Relaxed structures from a DFT study of these cases:
- Mo(CO)6 adsorbed on a full inhibitor layer of butyltrihydroxysilane (bound by Si(nBu)(OH)3 → SiC4H11O3* + ½ H2; 5.4 per nm²) on bare W(110)
- the reaction [C4H11O3Si]* + Mo(CO)6 → [C4H11O3Si]Mo(CO)5* + CO at a full inhibitor layer of butyltrihydroxysilane (bound by Si(nBu)(OH)3 → SiC4H11O3* + ½ H2; 5.4 per nm²) on bare W(110)
- the reaction Mo(CO)6 → Mo(CO)5* + CO* at a full inhibitor layer of butyltrihydroxysilane (bound by Si(nBu)(OH)3 → SiC4H11O3* + ½ H2; 5.4 per nm²) on bare W(110)
- Mo(CO)6 adsorbed on a full inhibitor layer of butyltrihydroxysilane (bound by Si(nBu)(OH)3 → SiC4H11O3* + ½ H2; 5.4 per nm²), less one molecule per cell, on bare W(110)
- the reaction Mo(CO)6 → Mo(CO)5* + CO* at a full inhibitor layer of butyltrihydroxysilane (bound by Si(nBu)(OH)3 → SiC4H11O3* + ½ H2; 5.4 per nm²), less one molecule per cell, on bare W(110)
- the reaction [C4H11O3Si]* + Mo(CO)6 → [C4H11O3Si]Mo(CO)5* + CO at a full inhibitor layer of butyltrihydroxysilane (bound by Si(nBu)(OH)3 → SiC4H11O3* + ½ H2; 5.4 per nm²), less one molecule per cell, on bare W(110)

They can include metastable forms and reference structures, such as a clean host or a free molecule. Learned potentials proposed many of the starting structures, and made any amorphous part.

A slab (C38H88MoO30Si8W84), relaxed in r2SCAN+rVV10 with the first 42 atoms held:
249
Lattice="12.9382 0 0 -5.9863 11.47 0 0 0 32.5" pbc="T T F"
W 3.862 0.273 6
W 11.586 0.819 6
W 6.373 1.365 6
W 1.159 1.912 6
W 8.883 2.458 6
W 3.669 3.004 6
W -1.545 3.55 6
W 6.179 4.096 6
W 0.965 4.643 6
W 8.69 5.189 6
W 3.476 5.735 6
W -1.738 6.281 6
W 5.986 6.827 6
W 0.772 7.374 6
W 8.497 7.92 6
W 3.283 8.466 6
W -1.931 9.012 6
W 5.793 9.558 6
W 0.579 10.104 6
W -4.635 10.651 6
W 3.09 11.197 6
W 0 0 8.235
W 7.724 0.546 8.235
W 2.51 1.092 8.235
W 10.235 1.639 8.235
W 5.021 2.185 8.235
W -0.193 2.731 8.235
W 7.531 3.277 8.235
W 2.317 3.823 8.235
W 10.042 4.37 8.235
W 4.828 4.916 8.235
W -0.386 5.462 8.235
W 7.338 6.008 8.235
W 2.124 6.554 8.235
W -3.09 7.101 8.235
W 4.635 7.647 8.235
W -0.579 8.193 8.235
W 7.145 8.739 8.235
W 1.931 9.285 8.235
W -3.283 9.832 8.235
W 4.441 10.378 8.235
W -0.772 10.924 8.235
W 3.279 8.474 10.437
W 3.856 0.247 10.471
W 11.594 0.829 10.457
W 6.385 1.364 10.468
W 1.171 1.913 10.464
W 8.888 2.471 10.462
W 3.672 2.991 10.459
W -1.54 3.563 10.464
W 6.187 4.097 10.473
W 0.966 4.644 10.467
W 8.686 5.186 10.474
W 3.478 5.731 10.454
W -1.746 6.284 10.48
W 5.984 6.823 10.459
W 0.76 7.375 10.459
W 8.498 7.923 10.498
W -1.944 9.002 10.485
W 5.793 9.56 10.463
W 0.57 10.101 10.462
W -4.627 10.648 10.483
W 3.093 11.206 10.469
W 7.766 0.567 12.628
W 5.029 2.133 12.609
W -0.151 2.727 12.632
W 4.832 4.883 12.629
W 2.129 6.578 12.61
W 4.598 7.652 12.64
W 7.09 8.769 12.647
W 1.924 9.294 12.644
W 4.429 10.417 12.631
W -0.76 10.877 12.645
W -5.985 11.467 12.636
W 2.518 1.096 12.683
W 10.271 1.675 12.654
W 7.516 3.301 12.714
W 2.335 3.837 12.68
W 10.05 4.375 12.653
W -0.349 5.448 12.683
W 7.267 6.026 12.686
W -3.119 7.097 12.698
W -0.588 8.155 12.664
W -3.304 9.816 12.802
O 4.509 7.505 14.71
O 1.957 9.387 14.718
O 2.495 1.304 14.806
O -0.103 2.53 14.824
O 7.293 3.204 14.833
O 2.387 4.018 14.825
O 7.042 6.253 14.789
O 2.226 6.657 14.79
O 10.418 1.762 14.879
O 4.959 2.009 14.883
O 10.108 4.285 14.886
O 4.846 4.62 14.918
O 0.026 5.33 14.857
H 8.372 6.78 14.918
O -0.381 8.239 14.92
O -3.508 9.79 14.852
O 4.172 10.517 14.912
O -0.471 10.788 14.898
O 8.001 0.72 15.002
H 7.739 1.705 15.039
H 3.96 1.908 15.001
H -1.056 2.219 14.999
H 3.846 4.368 14.994
O -3.531 6.844 14.992
H 3.197 6.988 14.953
O 6.738 8.78 14.982
H 3.39 9.864 14.975
H -5.083 10.728 14.955
O -5.753 11.459 14.962
H 10.099 3.303 15.101
H 6.127 9.535 15.064
H 5.597 0.237 15.211
H -1.266 8.257 15.326
Si 1.002 1.428 15.404
Si 5.808 3.356 15.435
Si 1.577 5.282 15.425
Si 5.97 7.325 15.373
Si 0.533 9.552 15.417
Si 9.593 0.516 15.485
H -0.645 5.687 15.51
Si 9.818 5.535 15.898
H 3.294 0.391 16.165
Si -3.266 9.795 16.428
O -1.682 5.993 16.547
H -1.73 6.923 16.851
O -2.117 8.657 16.921
O -2.616 11.228 16.904
H 7.702 5.418 17.066
C 1.036 1.661 17.246
H 3.663 2.893 17.209
H 5.239 6.05 17.247
C 5.692 7.049 17.192
C 9.757 0.335 17.33
C 5.799 3.194 17.285
H -0.393 3.291 17.318
C 8.715 5.1 17.305
C 1.739 5.357 17.286
C 0.775 9.65 17.269
H 7.366 10.028 17.328
H 8.668 4.007 17.36
H 2.669 5.928 17.431
H 3.844 8.168 17.366
H 7.956 8.385 17.405
H 1.831 9.411 17.443
H 10.809 0.045 17.477
H 7.12 0.27 17.518
H 1.947 2.216 17.489
H 6.188 2.185 17.478
H -1.502 9.067 17.54
H 1.971 4.347 17.634
C -4.688 9.426 17.561
H 3.216 10.902 17.612
H -0.562 11.325 17.589
H 1.181 0.687 17.715
H 11.887 1.723 17.705
H 6.632 6.968 17.741
H 6.492 3.88 17.77
H 0.29 6.885 17.808
H 0.254 8.832 17.778
C -0.177 2.359 17.852
C 4.402 3.333 17.886
H 4.157 4.397 17.944
C 4.789 8.047 17.914
H 5.259 9.038 17.921
C 0.432 11.002 17.909
H 9.971 2.37 18.058
H 8.35 1.738 18.219
H -0.203 5.267 18.208
C 0.66 5.934 18.202
C 9.408 1.463 18.305
H 9.319 6.757 18.582
C 9.175 5.67 18.653
H 10.163 5.262 18.903
C -4.273 9.633 19.024
H 4.307 1.628 19.197
H -3.372 9.046 19.244
H -3.989 10.678 19.184
C -0.026 2.648 19.346
C 4.229 2.718 19.273
H 3.922 6.681 19.328
C 4.496 7.614 19.348
C 0.464 10.999 19.436
H 0.703 3.453 19.487
H 3.211 2.926 19.626
H 7.243 5.844 19.583
C 1.127 6.149 19.637
H 2.838 8.975 19.64
C 9.716 1.055 19.743
H -0.977 3.031 19.732
H 1.793 7.014 19.681
H -0.804 9.253 19.713
H 6.479 0.563 19.797
H 10.777 0.799 19.806
H 8.008 4.291 19.798
C 8.208 5.365 19.787
H 6.652 9.747 19.769
H 1.385 10.525 19.79
H -1.669 10.794 19.751
H -0.137 0.539 19.864
H 5.437 7.369 19.85
H 7.389 8.169 19.921
H 9.176 0.131 19.966
H 1.475 1.221 19.996
H 6.255 2.971 19.996
H 1.731 5.291 19.954
C 7.589 9.24 20.026
C -0.742 10.296 20.042
C 3.758 8.672 20.149
C 0.417 1.435 20.152
C 5.239 3.25 20.28
H 5.203 4.342 20.333
H -0.684 7.165 20.274
H 4.372 9.568 20.266
H 9.876 3.054 20.574
H -0.661 5.444 20.636
C -0.04 6.341 20.595
C 9.38 2.104 20.789
H 8.305 2.294 20.83
C 8.737 5.805 21.144
H 8.986 6.869 21.14
H 3.487 8.316 21.145
H -0.699 10.277 21.133
H 0.264 1.585 21.222
H 5.061 2.857 21.282
H 9.647 5.258 21.406
C -4.966 9.559 21.464
H 0.297 6.565 21.611
H -4.852 10.635 21.607
H -4.012 9.096 21.729
H 9.697 1.788 21.784
H 8.006 5.636 21.938
O 3.465 5.681 22.01
O 3.187 1.02 22.072
H 7.221 9.201 22.17
C 2.826 1.902 22.705
O -0.668 3.667 22.654
C 3.021 4.863 22.673
C 0.39 3.585 23.081
Mo 2.252 3.441 23.94
C 4.092 3.305 24.843
C 1.729 4.944 25.239
C 1.502 2.052 25.256
O 5.115 3.23 25.344
O 1.083 1.278 25.983
O 1.445 5.777 25.966

A slab (C38H88MoO30Si8W84), relaxed in r2SCAN+rVV10 with the first 42 atoms held:
249
Lattice="12.9382 0 0 -5.9863 11.47 0 0 0 32.5" pbc="T T F"
W 3.862 0.273 6
W 11.586 0.819 6
W 6.373 1.365 6
W 1.159 1.912 6
W 8.883 2.458 6
W 3.669 3.004 6
W -1.545 3.55 6
W 6.179 4.096 6
W 0.965 4.643 6
W 8.69 5.189 6
W 3.476 5.735 6
W -1.738 6.281 6
W 5.986 6.827 6
W 0.772 7.374 6
W 8.497 7.92 6
W 3.283 8.466 6
W -1.931 9.012 6
W 5.793 9.558 6
W 0.579 10.104 6
W -4.635 10.651 6
W 3.09 11.197 6
W 0 0 8.235
W 7.724 0.546 8.235
W 2.51 1.092 8.235
W 10.235 1.639 8.235
W 5.021 2.185 8.235
W -0.193 2.731 8.235
W 7.531 3.277 8.235
W 2.317 3.823 8.235
W 10.042 4.37 8.235
W 4.828 4.916 8.235
W -0.386 5.462 8.235
W 7.338 6.008 8.235
W 2.124 6.554 8.235
W -3.09 7.101 8.235
W 4.635 7.647 8.235
W -0.579 8.193 8.235
W 7.145 8.739 8.235
W 1.931 9.285 8.235
W -3.283 9.832 8.235
W 4.441 10.378 8.235
W -0.772 10.924 8.235
W 3.278 8.474 10.439
W 3.854 0.247 10.469
W 11.594 0.828 10.458
W 6.385 1.364 10.467
W 1.17 1.912 10.463
W 8.889 2.471 10.463
W 3.673 2.991 10.457
W -1.541 3.562 10.463
W 6.188 4.098 10.473
W 0.967 4.644 10.463
W 8.687 5.185 10.474
W 3.478 5.733 10.455
W -1.748 6.286 10.477
W 5.985 6.824 10.46
W 0.762 7.377 10.461
W 8.498 7.923 10.498
W -1.943 9.004 10.485
W 5.792 9.559 10.463
W 0.571 10.1 10.462
W -4.627 10.648 10.484
W 3.092 11.205 10.47
W 0.001 -0.001 12.637
W 7.766 0.568 12.626
W 5.028 2.136 12.607
W -0.152 2.726 12.632
W 4.834 4.886 12.627
W 2.133 6.578 12.613
W 4.597 7.65 12.647
W 7.09 8.77 12.647
W 4.427 10.414 12.631
W -0.763 10.881 12.64
W 2.517 1.093 12.684
W 10.273 1.674 12.655
W 7.517 3.303 12.715
W 2.334 3.832 12.671
W 10.051 4.372 12.655
W -0.353 5.452 12.668
W 7.272 6.027 12.691
W -3.112 7.094 12.694
W -0.588 8.162 12.667
W 1.92 9.292 12.655
W -3.306 9.814 12.803
O 4.518 7.498 14.714
O 1.936 9.393 14.733
O 2.496 1.291 14.809
O -0.102 2.536 14.839
O 7.289 3.205 14.837
O 2.377 3.986 14.809
O 0.001 5.348 14.799
O 7.061 6.261 14.787
O 2.231 6.624 14.823
O 10.423 1.753 14.881
O 4.953 2.016 14.89
O 10.127 4.277 14.894
O 4.844 4.627 14.908
H 8.421 6.777 14.938
O -0.394 8.269 14.94
O -3.512 9.772 14.85
O 4.169 10.51 14.91
O -0.482 10.821 14.865
O 8.005 0.72 14.995
H 7.74 1.703 15.038
H 3.954 1.914 15.003
H -1.052 2.211 15.001
H 3.852 4.374 14.986
O -3.488 6.828 15.022
H 3.2 6.949 14.976
O 6.742 8.792 14.974
H 3.389 9.859 14.978
H -5.095 10.731 14.969
O -5.758 11.467 14.982
H 10.116 3.293 15.101
H 6.124 9.541 15.059
H 5.557 0.271 15.185
Si 1.007 1.432 15.417
Si 5.806 3.364 15.437
Si 1.546 5.238 15.393
Si 5.986 7.331 15.368
H -1.279 8.265 15.351
Si 0.511 9.596 15.422
Si 9.595 0.51 15.487
H -0.657 5.658 15.482
Si 9.84 5.511 15.929
H 3.319 0.362 16.144
Si -3.272 9.78 16.426
O -1.655 5.92 16.621
H 7.671 5.332 16.944
H -1.698 6.849 16.924
O -2.159 8.613 16.933
O -2.565 11.194 16.877
H 3.619 3.03 17.117
C 1.108 1.736 17.245
C 1.377 5.238 17.243
H 5.202 6.105 17.24
C 5.717 7.074 17.188
C 9.756 0.319 17.33
H 1.806 2.575 17.325
C 5.762 3.244 17.29
H 8.669 3.972 17.348
C 8.673 5.065 17.277
H 0.509 7.193 17.292
H 3.98 8.363 17.325
C 0.722 9.787 17.274
H 7.134 0.407 17.439
H -0.734 2.854 17.425
H 7.842 8.499 17.42
H 7.405 10.192 17.353
H 5.427 0.031 17.543
H 6.13 2.238 17.523
H 0.466 4.675 17.466
H -1.532 9.025 17.54
H 1.762 9.504 17.478
H 4.804 11.442 17.464
H 2.212 7.176 17.638
C -4.706 9.507 17.572
H 3.169 10.92 17.62
H 1.616 0.901 17.728
H 2.196 4.696 17.714
H 6.655 6.931 17.728
C 4.346 3.419 17.838
H 6.447 3.935 17.777
C 1.279 6.641 17.835
H 0.162 9.028 17.825
H 4.142 4.493 17.917
C 4.876 8.122 17.913
C 0.432 11.17 17.858
H 12.121 1.218 18.041
C -0.173 2.098 17.988
H 10.067 2.353 18.02
H 5.44 9.059 17.993
H 8.426 1.783 18.227
C 9.476 1.472 18.295
C 8.993 5.669 18.647
H 9.052 6.764 18.585
H 9.988 5.34 18.963
C -4.246 9.674 19.026
H 4.185 1.677 19.078
C 4.08 2.763 19.188
H 3.824 6.778 19.217
H -1.163 7.077 19.229
H -3.383 9.023 19.22
H -3.884 10.695 19.183
H -0.761 5.365 19.276
C 0.969 6.681 19.332
C 4.465 7.663 19.308
C 0.067 2.611 19.409
H 0.716 3.492 19.368
C 0.487 11.208 19.385
H 3.034 2.94 19.459
H 6.999 5.681 19.472
H 2.889 9.123 19.549
H 6.47 0.783 19.714
C 9.792 1.093 19.741
H 7.869 4.185 19.69
C 7.985 5.271 19.718
C -0.476 6.343 19.666
H 1.2 7.678 19.723
H 1.431 10.779 19.734
H -1.633 10.883 19.699
H 10.86 0.866 19.82
H -0.882 2.956 19.831
H -0.669 9.407 19.824
H 1.642 5.99 19.856
H 5.355 7.332 19.854
H 7.296 8.321 19.929
H 6.743 9.981 19.892
H 9.276 0.162 19.986
H 1.657 1.239 19.976
C -0.678 10.48 20.044
H 6.029 3.064 20.1
C 3.759 8.752 20.097
C 7.628 9.356 20.066
C 0.684 1.576 20.337
C 4.977 3.27 20.307
H 4.426 9.599 20.266
H 0.044 0.695 20.428
H 4.876 4.352 20.432
H 9.872 3.124 20.506
C 9.41 2.164 20.748
H -0.649 6.335 20.744
H 8.327 2.314 20.769
C 8.398 5.706 21.115
H 3.414 8.399 21.071
H -0.646 10.575 21.131
H 8.514 6.79 21.172
H 0.836 1.984 21.338
H 4.728 2.796 21.259
H 9.357 5.261 21.395
C -4.799 9.557 21.487
H -3.885 8.981 21.656
H -4.555 10.607 21.669
H 9.719 1.895 21.761
H 7.66 5.41 21.863
H 7.405 9.246 22.231
O -0.95 4.067 22.387
O 5.229 10.997 22.351
C 11.546 0.31 23.117
C -0.901 3.207 23.14
O 2.241 1.146 23.81
C 1.145 1.344 24.066
Mo -0.829 1.692 24.521
C 10.127 2.034 24.94
O 9.022 2.222 25.157
C 12.167 0.202 25.937
C -0.271 3.057 25.955
O 0.039 3.816 26.75
O 6.214 10.842 26.72

A slab (C32H88O24Si8W84), relaxed in r2SCAN+rVV10 with the first 42 atoms held:
236
Lattice="12.9382 0 0 -5.9863 11.47 0 0 0 30" pbc="T T F"
W 3.862 0.273 6
W 11.586 0.819 6
W 6.373 1.365 6
W 1.159 1.912 6
W 8.883 2.458 6
W 3.669 3.004 6
W -1.545 3.55 6
W 6.179 4.096 6
W 0.965 4.643 6
W 8.69 5.189 6
W 3.476 5.735 6
W -1.738 6.281 6
W 5.986 6.827 6
W 0.772 7.374 6
W 8.497 7.92 6
W 3.283 8.466 6
W -1.931 9.012 6
W 5.793 9.558 6
W 0.579 10.104 6
W -4.635 10.651 6
W 3.09 11.197 6
W 0 0 8.235
W 7.724 0.546 8.235
W 2.51 1.092 8.235
W 10.235 1.639 8.235
W 5.021 2.185 8.235
W -0.193 2.731 8.235
W 7.531 3.277 8.235
W 2.317 3.823 8.235
W 10.042 4.37 8.235
W 4.828 4.916 8.235
W -0.386 5.462 8.235
W 7.338 6.008 8.235
W 2.124 6.554 8.235
W -3.09 7.101 8.235
W 4.635 7.647 8.235
W -0.579 8.193 8.235
W 7.145 8.739 8.235
W 1.931 9.285 8.235
W -3.283 9.832 8.235
W 4.441 10.378 8.235
W -0.772 10.924 8.235
W 3.278 8.473 10.44
W 3.854 0.248 10.47
W 11.593 0.828 10.459
W 6.385 1.364 10.468
W 1.17 1.912 10.464
W 8.888 2.471 10.463
W 3.672 2.991 10.458
W -1.541 3.562 10.464
W 6.188 4.098 10.473
W 0.967 4.643 10.463
W 8.686 5.185 10.475
W 3.478 5.733 10.455
W -1.748 6.286 10.477
W 5.985 6.824 10.46
W 0.762 7.376 10.461
W 8.498 7.923 10.498
W -1.943 9.004 10.485
W 5.792 9.559 10.464
W 0.571 10.1 10.462
W -4.628 10.648 10.484
W 3.092 11.205 10.47
W 0 -0.001 12.637
W 7.766 0.568 12.626
W 5.029 2.136 12.607
W -0.152 2.725 12.633
W 4.834 4.886 12.628
W 2.132 6.576 12.614
W 4.597 7.649 12.646
W 7.091 8.77 12.648
W 4.427 10.415 12.632
W -0.763 10.881 12.64
W 2.516 1.092 12.686
W 10.272 1.674 12.654
W 7.517 3.303 12.715
W 2.335 3.832 12.671
W 10.051 4.373 12.655
W -0.353 5.452 12.667
W 7.272 6.028 12.692
W -3.113 7.095 12.693
W -0.587 8.161 12.665
W 1.92 9.291 12.651
W -3.305 9.814 12.799
O 4.513 7.5 14.717
O 1.94 9.391 14.735
O 2.499 1.288 14.815
O -0.099 2.535 14.845
O 7.291 3.205 14.841
O 2.377 3.984 14.813
O -0.002 5.346 14.802
O 7.059 6.261 14.792
O 2.229 6.625 14.825
O 10.422 1.755 14.884
O 4.954 2.013 14.892
O 10.133 4.276 14.895
O 4.843 4.626 14.912
H 8.415 6.771 14.941
O -0.394 8.266 14.941
O -3.509 9.77 14.851
O 4.167 10.508 14.91
O -0.485 10.821 14.866
O 8.002 0.719 14.998
H 7.739 1.703 15.038
H 3.954 1.911 15.003
H -1.05 2.209 15.003
H 3.85 4.372 14.987
O -3.492 6.827 15.027
H 3.201 6.951 14.975
O 6.738 8.794 14.979
H 3.383 9.859 14.975
H -5.096 10.729 14.972
O -5.758 11.466 14.99
H 10.119 3.291 15.099
H 6.117 9.541 15.055
H 5.559 0.272 15.181
H -1.283 8.268 15.341
Si 1.008 1.43 15.42
Si 5.805 3.363 15.434
Si 1.545 5.238 15.389
Si 5.982 7.333 15.367
Si 0.512 9.595 15.415
Si 9.592 0.51 15.481
H -0.658 5.66 15.483
Si 9.842 5.509 15.928
H 3.319 0.359 16.151
Si -3.268 9.777 16.424
O -1.659 5.926 16.628
H 7.672 5.323 16.936
H -1.707 6.86 16.916
O -2.156 8.613 16.941
O -2.565 11.191 16.883
H 3.62 3.014 17.115
C 1.374 5.237 17.241
H 5.196 6.102 17.237
C 5.712 7.07 17.189
C 9.756 0.315 17.325
C 1.11 1.736 17.252
H 1.802 2.58 17.328
C 5.761 3.24 17.288
H 8.667 3.96 17.333
C 8.672 5.053 17.271
H 0.494 7.185 17.304
H 3.975 8.358 17.342
C 0.724 9.785 17.269
H 7.405 10.18 17.337
H 7.136 0.404 17.441
H -0.737 2.842 17.426
H 7.847 8.49 17.409
H 5.429 0.029 17.54
H 6.133 2.235 17.521
H 0.466 4.67 17.462
H -1.512 9.035 17.523
H 1.764 9.503 17.472
H 4.805 11.438 17.453
H 2.2 7.179 17.636
C -4.706 9.499 17.564
H 3.171 10.913 17.611
H 1.625 0.905 17.736
H 2.196 4.696 17.71
H 6.651 6.922 17.727
C 4.344 3.409 17.835
H 6.443 3.933 17.776
C 1.272 6.636 17.839
H 0.166 9.024 17.82
H 4.134 4.481 17.911
C 4.874 8.114 17.924
C 0.433 11.166 17.857
H 12.125 1.208 18.048
C -0.173 2.091 17.994
H 10.072 2.342 18.029
H 5.437 9.051 18.005
H 8.432 1.773 18.244
C 9.482 1.46 18.301
C 8.985 5.648 18.646
H 9.037 6.744 18.591
H 9.982 5.324 18.962
C -4.265 9.669 19.023
H 4.19 1.669 19.079
C 4.079 2.755 19.186
H 3.818 6.768 19.221
H -3.408 9.016 19.233
H -3.905 10.691 19.183
H -0.743 5.34 19.267
C 0.975 6.669 19.338
H -1.162 7.046 19.279
C 4.47 7.644 19.318
C 0.056 2.614 19.414
H 0.721 3.483 19.372
H 6.985 5.622 19.45
C 0.485 11.2 19.383
H 3.031 2.927 19.455
H 2.922 9.129 19.597
H 6.471 0.774 19.716
C 9.811 1.063 19.738
H 7.884 4.145 19.687
C 7.977 5.235 19.709
C -0.462 6.308 19.684
H 1.195 7.667 19.73
H 1.427 10.767 19.733
H -1.636 10.88 19.693
H 10.875 0.813 19.793
H -0.895 2.979 19.816
H -0.678 9.401 19.812
H 6.708 9.986 19.829
H 1.663 5.985 19.852
H 5.36 7.292 19.851
H 7.252 8.325 19.896
H 9.279 0.141 19.982
H 1.623 1.245 20.05
C 7.583 9.36 20.038
C -0.683 10.472 20.038
H 6.025 3.063 20.1
C 3.782 8.723 20.137
C 4.973 3.269 20.304
H 4.464 9.554 20.333
H -0.007 0.702 20.44
C 0.636 1.583 20.372
H 4.871 4.353 20.42
H 9.927 3.09 20.51
C 9.477 2.128 20.771
H 8.397 2.281 20.843
H -0.618 6.268 20.764
C 8.364 5.689 21.107
H 3.424 8.345 21.097
H -0.652 10.562 21.126
H 8.464 6.775 21.154
H 4.722 2.803 21.259
H 0.742 1.995 21.378
H 9.323 5.258 21.406
C -4.894 9.568 21.474
H -4.617 10.61 21.648
H -4.014 8.958 21.693
H 9.839 1.849 21.762
H 7.619 5.39 21.848
H 7.266 9.302 22.192

A slab (C34H77MoO27Si7W84), relaxed in r2SCAN+rVV10 with the first 42 atoms held:
230
Lattice="12.9382 0 0 -5.9863 11.47 0 0 0 32.5" pbc="T T F"
W 3.862 0.273 6
W 11.586 0.819 6
W 6.373 1.365 6
W 1.159 1.912 6
W 8.883 2.458 6
W 3.669 3.004 6
W -1.545 3.55 6
W 6.179 4.096 6
W 0.965 4.643 6
W 8.69 5.189 6
W 3.476 5.735 6
W -1.738 6.281 6
W 5.986 6.827 6
W 0.772 7.374 6
W 8.497 7.92 6
W 3.283 8.466 6
W -1.931 9.012 6
W 5.793 9.558 6
W 0.579 10.104 6
W -4.635 10.651 6
W 3.09 11.197 6
W 0 0 8.235
W 7.724 0.546 8.235
W 2.51 1.092 8.235
W 10.235 1.639 8.235
W 5.021 2.185 8.235
W -0.193 2.731 8.235
W 7.531 3.277 8.235
W 2.317 3.823 8.235
W 10.042 4.37 8.235
W 4.828 4.916 8.235
W -0.386 5.462 8.235
W 7.338 6.008 8.235
W 2.124 6.554 8.235
W -3.09 7.101 8.235
W 4.635 7.647 8.235
W -0.579 8.193 8.235
W 7.145 8.739 8.235
W 1.931 9.285 8.235
W -3.283 9.832 8.235
W 4.441 10.378 8.235
W -0.772 10.924 8.235
W 3.85 0.256 10.469
W 11.585 0.809 10.45
W 6.387 1.367 10.466
W 1.168 1.924 10.452
W 8.895 2.466 10.469
W 3.68 3.001 10.455
W -1.536 3.552 10.47
W 6.19 4.098 10.464
W 0.979 4.658 10.456
W 8.696 5.19 10.479
W 3.48 5.741 10.466
W -1.743 6.28 10.476
W 5.982 6.83 10.465
W 0.762 7.378 10.478
W 8.5 7.925 10.486
W 3.271 8.472 10.463
W -1.946 8.995 10.49
W 5.773 9.548 10.453
W 0.571 10.101 10.473
W -4.637 10.643 10.47
W 3.088 11.202 10.489
W -0.012 0.02 12.574
W 7.758 0.566 12.634
W 2.512 1.077 12.641
W 5.053 2.152 12.598
W -0.158 2.708 12.562
W 4.844 4.897 12.631
W 7.276 6.023 12.639
W 2.147 6.563 12.648
W 7.101 8.792 12.635
W -0.779 10.899 12.631
W 10.294 1.675 12.716
W 7.539 3.308 12.707
W 2.352 3.793 12.653
W 10.073 4.372 12.664
W -0.321 5.426 12.665
W -3.132 7.095 12.743
W 4.613 7.652 12.695
W -0.634 8.154 12.664
W 1.877 9.275 12.711
W 4.415 10.408 12.659
W -3.327 9.838 12.767
O 10.356 1.749 14.83
O 7.387 3.272 14.821
O 0.071 5.033 14.824
O 4.651 7.566 14.784
O 1.752 9.33 14.809
O 2.703 1.172 14.94
O 5.136 2.037 14.894
O 2.442 3.79 14.859
O 10.179 4.351 14.905
O 4.889 4.64 14.905
O 7.084 6.222 14.86
O 2.255 6.474 14.893
H 8.079 6.523 14.942
O -3.467 6.877 14.882
O 7.019 8.809 14.874
O -3.438 9.924 14.89
O 4.107 10.509 14.907
O -0.559 10.914 14.876
O 7.939 0.719 14.974
H 7.729 1.71 15.011
H 3.932 4.311 14.989
O -0.777 8.42 15.049
H -1.694 8.785 15.029
H 5.662 0.362 15.115
H 4.205 1.788 15.121
H 2.305 2.067 15.109
H 10.204 3.381 15.149
H 3.167 6.833 15.092
H 7.969 8.945 15.108
H 3.416 9.813 15.054
H 12.766 0.201 15.225
Si 5.916 3.429 15.437
Si 1.606 5.045 15.442
Si 6.129 7.487 15.397
Si 9.542 0.522 15.457
H -0.581 5.414 15.489
Si 0.332 9.635 15.475
Si -3.802 11.245 15.742
Si -2.937 5.702 15.85
H -1.172 7.054 16.018
C 0.402 0.103 16.162
O -1.452 6.193 16.411
H 0.921 2.161 16.722
H 6.91 10.71 16.671
H -0.777 1.795 16.817
C 0.214 1.373 17.018
O -2.897 11.307 17.119
H 3.759 2.866 17.223
H 7.964 5.665 17.166
C 9.696 0.394 17.3
C 5.868 3.375 17.289
C 1.447 5.057 17.294
C 6.079 7.437 17.25
C 0.391 9.763 17.333
C 8.991 5.356 17.363
H 10.727 0.066 17.474
H 7.063 0.322 17.524
H 8.935 4.276 17.527
H 0.391 4.882 17.524
H 5.766 6.422 17.537
H 1.378 7.196 17.532
H 4.174 8.459 17.457
H 5.317 0.162 17.562
H 6.304 2.414 17.588
H 7.097 7.551 17.643
H 3.091 11.026 17.645
H 6.506 4.146 17.727
H 1.988 4.203 17.705
H 4.101 4.52 17.698
H 2.973 6.519 17.749
H -0.41 9.125 17.729
H 1.329 9.314 17.684
H 10.088 2.447 17.82
C 4.438 3.484 17.826
H 5.564 9.467 17.776
H -3.069 10.62 17.768
C 5.165 8.458 17.928
C 0.262 11.177 17.911
H 8.402 2.005 17.975
C 1.912 6.348 17.973
C 9.422 1.636 18.143
H -3.161 7.098 18.405
C 0.359 1.123 18.518
C 9.54 6.047 18.616
H 1.367 0.751 18.728
H 12.607 0.319 18.806
H -2.438 5.589 18.876
H -0.858 2.83 19.089
H 0.875 3.109 19.223
C 4.271 3.075 19.286
O -4.384 9.497 19.287
H 4.508 2.01 19.381
C 0.092 2.362 19.362
H -0.338 7.074 19.417
C 5.021 8.194 19.423
C 0.287 11.206 19.44
C 1.709 6.362 19.487
C 9.632 1.38 19.629
H 3.215 3.171 19.563
H -0.206 5.332 19.636
H 4.576 7.203 19.568
H 7.77 6.664 19.685
H 3.195 9.328 19.691
H 6.417 0.77 19.778
H 10.662 1.048 19.779
C 8.616 5.984 19.827
H -1.142 9.598 19.814
H 1.156 10.645 19.8
H -1.855 11.217 19.756
H 8.999 0.544 19.941
H 8.185 4.983 19.907
H 2.266 5.529 19.934
C 0.246 6.289 19.906
H 2.151 7.277 19.893
H 6.019 8.142 19.873
H 4.659 10.234 20.039
H 6.189 3.735 20.059
C 4.194 9.251 20.132
C -0.979 10.647 20.079
H 9.953 3.447 20.189
H 4.923 4.954 20.154
C 5.124 3.883 20.25
H 0.048 2.126 20.428
H 8.301 2.879 20.438
C -4.551 9.795 20.385
C 9.353 2.589 20.502
H 0.136 6.411 20.985
H -3.097 7.308 21.018
C 9.366 6.328 21.105
H 4.072 9.033 21.196
H -0.927 10.702 21.167
H 4.931 3.598 21.285
H -2.776 5.604 21.293
H 9.578 2.388 21.551
O 2.82 1.539 21.83
C 2.259 0.561 22.018
H 8.714 6.341 21.98
O 11.415 0.417 22.154
C 6.414 11.308 22.155
Mo -4.758 10.286 22.361
C 7.069 8.578 22.642
O 6.415 7.653 22.785
C -2.999 9.316 22.804
O -2.02 8.806 23.097
C -4.884 10.728 24.367
O -4.946 10.973 25.481
